Relaxed surfaces of RhBi2 (P21/c)

Miller indices refer to the conventional cell with roughly a = 7.0 Å, b = 6.8 Å, c = 7.0 Å, beta = 117.7°. A slab's termination, or an adsorbate's site, needn't be the most stable one. Unless it was free, the lattice is the bulk crystal's, which may come from another functional.

A (100) slab (16 Bi and 8 Rh atoms), relaxed in r2SCAN+rVV10:
24
Lattice="6.8284 0 0 0 6.9765 0 0 0 24.9462" pbc="T T F"
Bi 4.429 1.549 7.31
Bi 5.813 5.037 7.31
Rh 6.754 2.647 8.147
Rh 3.489 6.136 8.147
Bi 0.978 0.185 8.36
Bi 2.436 3.674 8.36
Bi 4.397 0.129 10.392
Bi 5.846 3.617 10.392
Rh 0.034 1.136 10.78
Rh 3.38 4.625 10.78
Bi 2.448 2.161 11.579
Bi 0.966 5.65 11.579
Bi 5.862 1.327 13.367
Bi 4.38 4.815 13.367
Rh 3.448 2.352 14.167
Rh 6.794 5.84 14.167
Bi 0.983 3.359 14.554
Bi 2.432 6.847 14.554
Bi 4.392 3.303 16.586
Bi 5.851 6.791 16.586
Rh 3.339 0.841 16.799
Rh 0.075 4.329 16.799
Bi 1.015 1.939 17.636
Bi 2.399 5.428 17.636

A (100) slab (16 Bi and 8 Rh atoms), relaxed in r2SCAN+rVV10:
24
Lattice="6.8284 0 0 0 6.9765 0 0 0 24.8657" pbc="T T F"
Bi 5.798 3.452 7.19
Bi 4.444 6.94 7.19
Rh 6.768 1.076 7.916
Rh 3.475 4.564 7.916
Bi 2.467 2.055 8.371
Bi 0.947 5.544 8.371
Bi 5.817 1.36 10.316
Bi 4.426 4.849 10.316
Rh 3.398 2.389 11.016
Rh 0.017 5.878 11.016
Bi 0.96 3.426 11.457
Bi 2.454 6.914 11.457
Bi 4.374 3.244 13.409
Bi 5.868 6.733 13.409
Rh 3.431 0.793 13.849
Rh 6.812 4.281 13.849
Bi 1.012 1.822 14.55
Bi 2.403 5.31 14.55
Bi 4.362 1.127 16.494
Bi 5.881 4.615 16.494
Rh 0.061 2.106 16.95
Rh 3.354 5.594 16.95
Bi 2.384 3.219 17.675
Bi 1.03 6.707 17.675

A (010) slab (16 Bi and 8 Rh atoms), relaxed in r2SCAN+rVV10:
24
Lattice="6.9224 0 0 -3.2069 6.1958 0 0 0 26.6414" pbc="T T F"
Bi 1.834 1.024 7.16
Bi 4.163 3.805 7.266
Rh 4.215 1.294 8.337
Rh -0.616 4.996 8.399
Bi -0.203 2.301 9.078
Bi 1.967 5.093 9.071
Bi 3.417 2.042 10.679
Bi -1.824 5.435 10.69
Rh 0.904 1.784 11.622
Rh 2.728 4.438 11.63
Bi 5.478 0.79 12.582
Bi 0.227 4.172 12.576
Bi 1.83 1.074 14.065
Bi 3.874 3.888 14.059
Rh 4.332 1.34 15.012
Rh -0.699 4.882 15.019
Bi -0.22 2.337 15.951
Bi 1.813 5.14 15.963
Bi 3.57 1.995 17.571
Bi -1.807 5.399 17.563
Rh 0.987 1.899 18.243
Rh 2.611 4.392 18.304
Bi 5.766 0.707 19.376
Bi 0.231 4.122 19.482

A (001) slab (16 Bi and 8 Rh atoms), relaxed in r2SCAN+rVV10:
24
Lattice="6.8284 0 0 0 6.9224 0 0 0 25.2577" pbc="T T F"
Bi 0.945 1.768 7.406
Bi 2.362 5.073 7.535
Rh 3.286 0.597 7.957
Bi 5.775 6.55 8.332
Rh 0.042 4.088 8.353
Bi 4.352 2.99 8.665
Bi 2.401 0.197 10.405
Bi 0.976 3.417 10.676
Rh 6.804 5.936 10.799
Rh 3.437 2.529 11.342
Bi 4.366 5.033 11.477
Bi 5.86 1.358 11.852
Bi 0.968 5.564 13.406
Bi 2.462 1.889 13.78
Rh 3.391 4.394 13.915
Rh 0.024 0.986 14.459
Bi 5.852 3.505 14.581
Bi 4.428 6.726 14.852
Bi 2.477 3.933 16.593
Bi 1.053 0.373 16.925
Rh 6.787 2.835 16.905
Rh 3.542 6.326 17.301
Bi 4.466 1.849 17.722
Bi 5.883 5.154 17.852

A (11-1) slab (24 Bi and 12 Rh atoms), relaxed in r2SCAN+rVV10:
36
Lattice="7.2244 0 0 -3.5602 9.0483 0 0 0 27.6048" pbc="T T F"
Bi -1.683 6.137 7.66
Bi 1.788 5.602 7.83
Bi 3.679 2.099 8.443
Bi -0.055 1.864 8.66
Rh 3.913 4.65 9.244
Rh 2.053 0.13 9.269
Rh -0.249 4.573 9.35
Rh 5.145 0.133 9.461
Bi 3.64 7.442 9.883
Bi 0.002 7.193 10.245
Bi 1.882 4.208 11.102
Bi 5.363 4.021 11.404
Bi 1.852 1.212 11.683
Bi 5.341 1.027 11.959
Bi 3.703 7.147 12.999
Bi -0.06 6.938 13.319
Rh 0.206 0.681 13.746
Rh 2.028 5.203 13.723
Rh 3.354 0.577 13.859
Rh 5.196 5.103 13.881
Bi 0.06 3.368 14.285
Bi 3.522 3.159 14.606
Bi 5.444 0.231 15.646
Bi 1.709 0.046 15.922
Bi 1.862 6.285 16.201
Bi -1.882 6.098 16.503
Bi -0.002 3.113 17.36
Bi 3.584 2.864 17.722
Rh 5.64 1.125 18.144
Rh 1.507 1.128 18.335
Rh 0.249 5.734 18.254
Rh 3.311 5.656 18.36
Bi 0.055 8.442 18.945
Bi 3.545 8.207 19.162
Bi -1.788 4.705 19.775
Bi 1.683 4.169 19.945
